Relaxed structures: Pm-3m LaCd(110) on P63/mmc Mg(0001)

4 cells of LaCd(110) on 10 of Mg(0001), with [1-10] along [1-100]; the film is strained by +0.6% and −1.5% in the plane and +0.3% along its normal. The learned potential PET-MAD placed the film on the substrate, for up to three pairs of terminations. DFT then relaxed up to 6 Å on each side of the interface, with the rest of the substrate held and the rest of the film rigid, and the same atoms of each slab alone.

The interface (20 Cd, 20 La and 50 Mg atoms), relaxed in r2SCAN+rVV10:
90
Lattice="0 5.4417 0 -15.7088 0 0 0 0 38.4" pbc="T T F"
Mg -14.138 0.907 7.136
Mg -10.996 0.907 7.136
Mg -7.854 0.907 7.136
Mg -4.713 0.907 7.136
Mg -1.571 0.907 7.136
Mg -12.567 3.628 7.136
Mg -9.425 3.628 7.136
Mg -6.283 3.628 7.136
Mg -3.142 3.628 7.136
Mg 0 3.628 7.136
Mg -12.566 1.813 9.752
Mg -9.424 1.813 9.752
Mg -6.282 1.813 9.752
Mg -3.14 1.813 9.752
Mg 0.001 1.813 9.752
Mg -14.137 4.534 9.752
Mg -10.995 4.534 9.752
Mg -7.853 4.534 9.752
Mg -4.711 4.534 9.752
Mg -1.57 4.534 9.752
Mg -14.138 0.907 12.35
Mg -10.996 0.907 12.35
Mg -7.854 0.907 12.35
Mg -4.713 0.907 12.35
Mg -1.571 0.907 12.35
Mg -12.567 3.628 12.35
Mg -9.425 3.628 12.35
Mg -6.284 3.628 12.35
Mg -3.142 3.628 12.35
Mg 0 3.628 12.35
Mg -12.566 1.738 14.916
Mg -15.683 1.787 14.899
Mg -9.452 1.776 14.898
Mg -6.295 1.867 14.931
Mg -3.136 1.874 14.936
Mg -14.115 4.47 14.881
Mg -11.017 4.464 14.882
Mg -7.882 4.541 14.906
Mg -1.548 4.554 14.915
Mg -4.716 4.609 14.962
Mg -7.837 0.964 17.445
Mg -9.445 3.526 17.442
Mg -15.69 3.567 17.439
Mg -14.174 0.708 17.488
Mg -10.97 0.685 17.502
Mg -1.589 1.005 17.458
Mg -12.57 3.363 17.528
Mg -6.319 3.834 17.527
Mg -3.116 3.861 17.544
Mg -4.716 1.177 17.575
Cd -6.699 2.198 19.948
Cd -2.828 2.194 19.958
Cd -14.587 2.277 19.951
Cd -10.655 2.284 19.959
La -8.678 4.97 20.408
La -0.849 4.954 20.412
La -12.622 5.056 20.431
La -4.767 4.867 20.471
La -12.624 2.251 22.925
La -8.693 2.253 22.915
La -4.768 2.254 22.93
La -0.84 2.251 22.917
Cd -14.593 4.972 23.174
Cd -10.65 4.973 23.172
Cd -6.741 4.974 23.182
Cd -2.793 4.973 23.181
Cd -14.585 2.243 25.792
Cd -10.658 2.243 25.792
Cd -6.73 2.243 25.792
Cd -2.803 2.243 25.792
La -12.621 4.964 25.792
La -8.694 4.964 25.792
La -4.767 4.964 25.792
La -0.84 4.964 25.792
La -12.624 2.239 28.466
La -8.697 2.239 28.466
La -4.77 2.239 28.466
La -0.843 2.239 28.466
Cd -14.581 4.964 28.694
Cd -10.654 4.964 28.694
Cd -6.727 4.964 28.694
Cd -2.8 4.964 28.694
Cd -14.583 2.234 31.132
Cd -10.655 2.234 31.132
Cd -6.728 2.234 31.132
Cd -2.801 2.234 31.132
La -12.623 4.951 31.345
La -8.695 4.951 31.345
La -4.768 4.951 31.345
La -0.841 4.951 31.345

The strained slab of Pm-3m LaCd(110) alone (20 Cd and 20 La atoms), relaxed in r2SCAN+rVV10:
40
Lattice="0 5.4417 0 -15.7088 0 0 0 0 25.6" pbc="T T F"
La -12.623 4.969 7.297
La -8.697 4.969 7.297
La -4.769 4.969 7.297
La -0.843 4.969 7.297
Cd -14.588 2.247 7.431
Cd -10.66 2.247 7.43
Cd -6.733 2.247 7.431
Cd -2.807 2.247 7.43
Cd -2.806 4.974 9.949
Cd -14.588 4.974 9.951
Cd -10.66 4.974 9.95
Cd -6.733 4.974 9.951
La -12.624 2.253 10.108
La -8.696 2.252 10.109
La -4.769 2.252 10.109
La -0.841 2.253 10.108
Cd -14.587 2.245 12.805
Cd -10.66 2.245 12.805
Cd -6.733 2.245 12.805
Cd -2.806 2.245 12.805
La -12.624 4.966 12.805
La -8.697 4.966 12.805
La -4.769 4.966 12.805
La -0.842 4.966 12.805
La -12.627 2.241 15.479
La -8.7 2.241 15.479
La -4.772 2.241 15.479
La -0.845 2.241 15.479
Cd -14.584 4.967 15.707
Cd -10.656 4.967 15.707
Cd -6.729 4.967 15.707
Cd -2.802 4.967 15.707
Cd -14.585 2.237 18.145
Cd -10.658 2.237 18.145
Cd -6.731 2.237 18.145
Cd -2.804 2.237 18.145
La -12.625 4.954 18.358
La -8.698 4.954 18.358
La -4.771 4.954 18.358
La -0.844 4.954 18.358
